Relaxed structures from a DFT study of Ta on Nb's site in Nb (Im-3m)

They can include metastable forms and reference structures, such as a clean host or a free molecule. Learned potentials proposed many of the starting structures, and made any amorphous part.

A periodic cell (Nb215Ta), relaxed in r2SCAN:
216
Lattice="-9.9131 9.9131 9.9131 9.9131 -9.9131 9.9131 9.9131 9.9131 -9.9131" pbc="T T T"
Nb 8.256 8.256 -8.256
Nb 6.607 6.607 -6.607
Nb 9.913 6.607 -6.607
Nb 6.607 9.913 -6.607
Nb 4.957 4.957 -4.957
Nb 8.261 4.956 -4.956
Nb 11.566 4.956 -4.956
Nb 4.956 8.261 -4.956
Nb 8.263 8.263 -4.958
Nb 4.956 11.566 -4.956
Nb 3.306 3.306 -3.306
Nb 6.609 3.305 -3.305
Nb 9.913 3.305 -3.305
Nb 13.217 3.305 -3.305
Nb 3.305 6.609 -3.305
Nb 6.608 6.608 -3.304
Nb 9.913 6.608 -3.304
Nb 3.305 9.913 -3.305
Nb 6.608 9.913 -3.304
Nb 3.305 13.217 -3.305
Nb 1.657 1.657 -1.657
Nb 4.956 1.651 -1.651
Nb 8.26 1.652 -1.652
Nb 11.566 1.652 -1.652
Nb 14.871 1.651 -1.651
Nb 1.651 4.956 -1.651
Nb 4.957 4.957 -1.653
Nb 8.261 4.957 -1.652
Nb 11.565 4.957 -1.652
Nb 1.652 8.26 -1.652
Nb 4.957 8.261 -1.652
Nb 8.261 8.261 -1.653
Nb 1.652 11.566 -1.652
Nb 4.957 11.565 -1.652
Nb 1.651 14.871 -1.651
Ta 0 0 0
Nb 3.285 0 0
Nb 6.607 0 0
Nb 9.913 0 0
Nb 13.219 0 0
Nb 16.541 0 0
Nb 0 3.285 0
Nb 3.306 3.306 0
Nb 6.609 3.305 0
Nb 9.913 3.304 0
Nb 13.217 3.305 0
Nb 0 6.607 0
Nb 3.305 6.609 0
Nb 6.609 6.609 0
Nb 9.913 6.61 0
Nb 0 9.913 0
Nb 3.304 9.913 0
Nb 6.61 9.913 0
Nb 0 13.219 0
Nb 3.305 13.217 0
Nb 0 16.541 0
Nb 1.657 -1.657 1.657
Nb 4.956 -1.651 1.651
Nb 8.26 -1.652 1.652
Nb 11.566 -1.652 1.652
Nb 14.871 -1.651 1.651
Nb -1.657 1.657 1.657
Nb 1.657 1.657 1.657
Nb 4.956 1.651 1.651
Nb 8.26 1.652 1.652
Nb 11.566 1.652 1.652
Nb 14.871 1.651 1.651
Nb -1.651 4.956 1.651
Nb 1.651 4.956 1.651
Nb 4.957 4.957 1.653
Nb 8.261 4.957 1.652
Nb 11.565 4.957 1.652
Nb -1.652 8.26 1.652
Nb 1.652 8.26 1.652
Nb 4.957 8.261 1.652
Nb 8.261 8.261 1.653
Nb -1.652 11.566 1.652
Nb 1.652 11.566 1.652
Nb 4.957 11.565 1.652
Nb -1.651 14.871 1.651
Nb 1.651 14.871 1.651
Nb 3.306 -3.306 3.306
Nb 6.609 -3.305 3.305
Nb 9.913 -3.305 3.305
Nb 13.217 -3.305 3.305
Nb 0 0 3.285
Nb 3.306 0 3.306
Nb 6.609 0 3.305
Nb 9.913 0 3.304
Nb 13.217 0 3.305
Nb -3.306 3.306 3.306
Nb 0 3.306 3.306
Nb 3.306 3.306 3.306
Nb 6.609 3.305 3.305
Nb 9.913 3.305 3.305
Nb 13.217 3.305 3.305
Nb -3.305 6.609 3.305
Nb 0 6.609 3.305
Nb 3.305 6.609 3.305
Nb 6.608 6.608 3.304
Nb 9.913 6.608 3.304
Nb -3.305 9.913 3.305
Nb 0 9.913 3.304
Nb 3.305 9.913 3.305
Nb 6.608 9.913 3.304
Nb -3.305 13.217 3.305
Nb 0 13.217 3.305
Nb 3.305 13.217 3.305
Nb 4.957 -4.957 4.957
Nb 8.261 -4.956 4.956
Nb 11.566 -4.956 4.956
Nb 1.651 -1.651 4.956
Nb 4.957 -1.653 4.957
Nb 8.261 -1.652 4.957
Nb 11.565 -1.652 4.957
Nb -1.651 1.651 4.956
Nb 1.651 1.651 4.956
Nb 4.957 1.653 4.957
Nb 8.261 1.652 4.957
Nb 11.565 1.652 4.957
Nb -4.957 4.957 4.957
Nb -1.653 4.957 4.957
Nb 1.653 4.957 4.957
Nb 4.957 4.957 4.957
Nb 8.261 4.956 4.956
Nb 11.566 4.956 4.956
Nb -4.956 8.261 4.956
Nb -1.652 8.261 4.957
Nb 1.652 8.261 4.957
Nb 4.956 8.261 4.956
Nb 8.263 8.263 4.958
Nb -4.956 11.566 4.956
Nb -1.652 11.565 4.957
Nb 1.652 11.565 4.957
Nb 4.956 11.566 4.956
Nb 6.607 -6.607 6.607
Nb 9.913 -6.607 6.607
Nb 3.305 -3.305 6.609
Nb 6.608 -3.304 6.608
Nb 9.913 -3.304 6.608
Nb 0 0 6.607
Nb 3.305 0 6.609
Nb 6.609 0 6.609
Nb 9.913 0 6.61
Nb -3.305 3.305 6.609
Nb 0 3.305 6.609
Nb 3.305 3.305 6.609
Nb 6.608 3.304 6.608
Nb 9.913 3.304 6.608
Nb -6.607 6.607 6.607
Nb -3.304 6.608 6.608
Nb 0 6.609 6.609
Nb 3.304 6.608 6.608
Nb 6.607 6.607 6.607
Nb 9.913 6.607 6.607
Nb -6.607 9.913 6.607
Nb -3.304 9.913 6.608
Nb 0 9.913 6.61
Nb 3.304 9.913 6.608
Nb 6.607 9.913 6.607
Nb 8.256 -8.256 8.256
Nb 4.956 -4.956 8.261
Nb 8.263 -4.958 8.263
Nb 1.652 -1.652 8.26
Nb 4.957 -1.652 8.261
Nb 8.261 -1.653 8.261
Nb -1.652 1.652 8.26
Nb 1.652 1.652 8.26
Nb 4.957 1.652 8.261
Nb 8.261 1.653 8.261
Nb -4.956 4.956 8.261
Nb -1.652 4.957 8.261
Nb 1.652 4.957 8.261
Nb 4.956 4.956 8.261
Nb 8.263 4.958 8.263
Nb -8.256 8.256 8.256
Nb -4.958 8.263 8.263
Nb -1.653 8.261 8.261
Nb 1.653 8.261 8.261
Nb 4.958 8.263 8.263
Nb 8.256 8.256 8.256
Nb 6.607 -6.607 9.913
Nb 3.305 -3.305 9.913
Nb 6.608 -3.304 9.913
Nb 0 0 9.913
Nb 3.304 0 9.913
Nb 6.61 0 9.913
Nb -3.305 3.305 9.913
Nb 0 3.304 9.913
Nb 3.305 3.305 9.913
Nb 6.608 3.304 9.913
Nb -6.607 6.607 9.913
Nb -3.304 6.608 9.913
Nb 0 6.61 9.913
Nb 3.304 6.608 9.913
Nb 6.607 6.607 9.913
Nb 4.956 -4.956 11.566
Nb 1.652 -1.652 11.566
Nb 4.957 -1.652 11.565
Nb -1.652 1.652 11.566
Nb 1.652 1.652 11.566
Nb 4.957 1.652 11.565
Nb -4.956 4.956 11.566
Nb -1.652 4.957 11.565
Nb 1.652 4.957 11.565
Nb 4.956 4.956 11.566
Nb 3.305 -3.305 13.217
Nb 0 0 13.219
Nb 3.305 0 13.217
Nb -3.305 3.305 13.217
Nb 0 3.305 13.217
Nb 3.305 3.305 13.217
Nb 1.651 -1.651 14.871
Nb -1.651 1.651 14.871
Nb 1.651 1.651 14.871
Nb 0 0 16.541
